Relaxed crystal structures

SrNi2(AsO4)2 (I41cd), relaxed in r2SCAN+U:
{"group": "I4_1cd", "cell": {"a": 12.178, "c": 8.203}, "sites": [["Sr", "8a", 0, 0, 0], ["Ni", "16b", 0.3298, 0.3314, 0.2338], ["As", "16b", 0.2542, 0.0762, 0.1073], ["O", "16b", 0.1531, 0.4963, 1.0104], ["O", "16b", 0.3424, 0.6703, 0.4846], ["O", "16b", 0.1561, 0.6758, 0.7317], ["O", "16b", 0.3365, 0.4971, 0.208]]}

Ca3Ni3(AsO4)4 (P21/c), relaxed in r2SCAN+U:
{"group": "P2_1/c", "cell": {"a": 8.878, "b": 5.052, "c": 16.994, "beta": 115.63}, "sites": [["Ca", "2a", 0, 0, 0], ["Ca", "4e", 0.3071, 0.0297, 0.2712], ["Ni", "2d", 0.5, 0, 0.5], ["Ni", "4e", 0.2043, 0.5311, 0.3771], ["As", "4e", 0.0431, 0.5195, 0.1569], ["As", "4e", 0.4368, 0.5281, 0.596], ["O", "4e", 0.0202, 0.645, 0.6405], ["O", "4e", 0.1029, 0.1347, 0.5891], ["O", "4e", 0.1401, 0.5929, 0.8472], ["O", "4e", 0.1972, 0.0319, 0.7591], ["O", "4e", 0.2604, 0.5894, 0.5056], ["O", "4e", 0.4098, 0.2184, 0.9136], ["O", "4e", 0.4273, 0.6312, 0.6863], ["O", "4e", 0.4878, 0.7164, 0.8981]]}
